Relaxed structures: Ti3Nb3Ge4

One point defect at a time was put into Ti3Nb3Ge4: Ge vacancy (site 1 of 3); Ge vacancy (site 2 of 3). The perfect cell has 40 atoms. Its lattice was held, and the atoms relaxed.

A neutral Ge vacancy (site 1 of 3) in Ti3Nb3Ge4 (Amm2), 40-atom cell, relaxed in r2SCAN:
{"group": "Imm2", "cell": {"a": 9.604, "b": 14.061, "c": 9.659}, "sites": [["Ge", "2a", 0, 0, 0.5434], ["Ge", "2a", 0, 0, 0.8042], ["Ge", "2b", 0, 0.5, 0.5618], ["Ge", "4c", 0.1322, 0.5, 0.1699], ["Ge", "4c", 0.1337, 0, 0.1706], ["Ge", "4d", 0, 0.2487, 0.5448], ["Ge", "4d", 0, 0.2545, 0.8038], ["Ge", "8e", 0.1317, 0.2515, 0.1696], ["Nb", "4c", 0.2455, 0.5, 0.9214], ["Nb", "4c", 0.2485, 0.5, 0.4218], ["Nb", "4d", 0, 0.1246, 0.3418], ["Nb", "4d", 0, 0.3772, 0.3464], ["Nb", "8e", 0.2494, 0.2497, 0.4221], ["Ti", "4d", 0, 0.1255, 0.0018], ["Ti", "4d", 0, 0.3773, 0.0031], ["Ti", "8e", 0.1702, 0.1241, 0.6725], ["Ti", "8e", 0.1726, 0.3737, 0.6681]]}

A neutral Ge vacancy (site 1 of 3) in Ti3Nb3Ge4 (Amm2), 40-atom cell, relaxed in PBEsol:
{"group": "Imm2", "cell": {"a": 9.565, "b": 13.864, "c": 9.619}, "sites": [["Ge", "2a", 0, 0, 0.1952], ["Ge", "2a", 0, 0, 0.4569], ["Ge", "2b", 0, 0.5, 0.4381], ["Ge", "4c", 0.1324, 0.5, 0.8304], ["Ge", "4c", 0.1338, 0, 0.8297], ["Ge", "4d", 0, 0.2489, 0.4552], ["Ge", "4d", 0, 0.254, 0.1957], ["Ge", "8e", 0.1321, 0.2517, 0.8306], ["Nb", "4c", 0.2457, 0.5, 0.079], ["Nb", "4c", 0.2483, 0.5, 0.5782], ["Nb", "4d", 0, 0.1247, 0.6587], ["Nb", "4d", 0, 0.3772, 0.6538], ["Nb", "8e", 0.2494, 0.2499, 0.578], ["Ti", "4d", 0, 0.1255, 0.9979], ["Ti", "4d", 0, 0.3776, 0.9983], ["Ti", "8e", 0.1699, 0.1241, 0.3274], ["Ti", "8e", 0.1723, 0.3738, 0.3306]]}

A neutral Ge vacancy (site 2 of 3) in Ti3Nb3Ge4 (Amm2), 40-atom cell, relaxed in r2SCAN:
{"group": "Imm2", "cell": {"a": 9.604, "b": 14.061, "c": 9.659}, "sites": [["Ge", "2a", 0, 0, 0.5465], ["Ge", "2a", 0, 0, 0.8074], ["Ge", "2b", 0, 0.5, 0.7878], ["Ge", "4c", 0.1323, 0.5, 0.1688], ["Ge", "4c", 0.1341, 0, 0.1679], ["Ge", "4d", 0, 0.2484, 0.8056], ["Ge", "4d", 0, 0.2544, 0.546], ["Ge", "8e", 0.1316, 0.2515, 0.1701], ["Nb", "4c", 0.2429, 0.5, 0.4218], ["Nb", "4c", 0.2497, 0, 0.4215], ["Nb", "4d", 0, 0.1252, 0.3443], ["Nb", "4d", 0, 0.3776, 0.3428], ["Nb", "8e", 0.2495, 0.2497, 0.4219], ["Ti", "4d", 0, 0.1249, 0.0043], ["Ti", "4d", 0, 0.3775, 0.9988], ["Ti", "8e", 0.1697, 0.1243, 0.6722], ["Ti", "8e", 0.1711, 0.3739, 0.6768]]}

A neutral Ge vacancy (site 2 of 3) in Ti3Nb3Ge4 (Amm2), 40-atom cell, relaxed in PBEsol:
{"group": "Imm2", "cell": {"a": 9.565, "b": 13.864, "c": 9.619}, "sites": [["Ge", "2a", 0, 0, 0.1919], ["Ge", "2a", 0, 0, 0.4539], ["Ge", "2b", 0, 0.5, 0.2123], ["Ge", "4c", 0.1325, 0.5, 0.8309], ["Ge", "4c", 0.1341, 0, 0.8319], ["Ge", "4d", 0, 0.2488, 0.1942], ["Ge", "4d", 0, 0.2539, 0.4542], ["Ge", "8e", 0.132, 0.2516, 0.8297], ["Nb", "4c", 0.2433, 0.5, 0.5779], ["Nb", "4c", 0.25, 0, 0.5786], ["Nb", "4d", 0, 0.1252, 0.6563], ["Nb", "4d", 0, 0.3779, 0.6559], ["Nb", "8e", 0.2494, 0.2496, 0.578], ["Ti", "4d", 0, 0.1252, 0.9955], ["Ti", "4d", 0, 0.3775, 0.0012], ["Ti", "8e", 0.1695, 0.1242, 0.3276], ["Ti", "8e", 0.171, 0.3741, 0.3246]]}
